Relaxed surfaces of C4N4S3 (Pbcn)

Miller indices refer to the conventional cell with roughly a = 3.9 Å, b = 16.9 Å, c = 10.9 Å. A slab's termination, or an adsorbate's site, needn't be the most stable one. Unless it was free, the lattice is the bulk crystal's, which may come from another functional.

A (011) slab (32 C, 32 N and 24 S atoms), relaxed in r2SCAN+rVV10:
88
Lattice="3.7744 0 0 0 19.8686 0 0 0 35.2926" pbc="T T F"
N 1.003 15.252 6.69
C 0.655 14.7 7.647
S 0.857 12.36 8.59
C 0.298 13.969 8.812
N 2.707 17.085 9.547
C 3.045 15.983 9.654
N 0.631 11.375 9.813
C 3.412 14.625 9.847
N 0.608 1.396 9.9
S 0.856 19.737 10.255
S 3.763 2.698 10.487
N 0.95 8.239 11.233
S 0.026 11.353 11.251
S 2.872 14.17 11.418
N 3.176 12.665 11.833
C 0.315 19.286 11.822
N 3.139 2.693 11.922
C 0.669 17.931 12.06
C 1.266 7.673 12.193
N 0.986 16.841 12.285
C 3.426 0.082 12.857
S 2.869 1.685 13.123
S 1.034 5.336 13.135
C 1.602 6.941 13.364
N 2.956 10.054 14.006
C 3.077 19.184 14.001
C 2.625 8.958 14.178
N 1.273 4.336 14.346
C 2.259 7.604 14.399
N 1.292 14.224 14.393
S 1.021 12.711 14.778
N 2.759 18.569 14.929
S 1.911 15.541 14.964
S 1.877 4.323 15.792
N 1.011 1.315 15.851
S 2.79 7.151 15.97
C 1.569 12.26 16.343
N 2.498 5.64 16.359
N 2.527 15.52 16.404
C 1.213 10.905 16.571
C 0.699 0.689 16.774
N 0.895 9.808 16.763
C 2.237 12.925 17.376
S 2.792 14.533 17.617
S 0.904 18.184 17.675
C 0.349 19.792 17.917
N 2.783 3.04 18.53
C 2.586 12.159 18.518
C 3.101 1.943 18.721
C 3.456 0.588 18.95
N 0.611 7.209 18.934
N 0.64 17.197 18.889
S 0.903 5.698 19.322
N 2.898 11.533 19.442
S 3.764 8.526 19.501
S 0.024 17.176 20.329
N 0.872 14.148 20.364
S 2.908 0.138 20.515
C 0.372 5.244 20.894
N 3.16 8.512 20.947
N 3.179 18.493 20.899
C 0.738 3.891 21.115
N 1.068 2.795 21.286
C 1.189 13.533 21.292
C 3.49 5.908 21.928
S 2.922 7.512 22.157
S 0.982 11.163 22.169
C 1.538 12.766 22.436
N 2.874 15.876 23.008
C 3.154 5.175 23.099
C 2.556 14.786 23.233
N 1.251 10.155 23.37
N 1.289 0.184 23.459
C 2.203 13.431 23.471
S 0.985 18.547 23.875
S 1.913 1.496 24.042
N 2.838 4.609 24.059
S 1.876 10.15 24.805
S 2.743 12.98 25.038
N 2.495 11.452 25.392
C 1.524 18.092 25.446
N 2.518 1.473 25.479
C 1.157 16.734 25.639
N 0.819 15.632 25.746
C 2.186 18.749 26.48
S 2.744 0.489 26.702
C 2.542 18.017 27.646
N 2.89 17.465 28.602
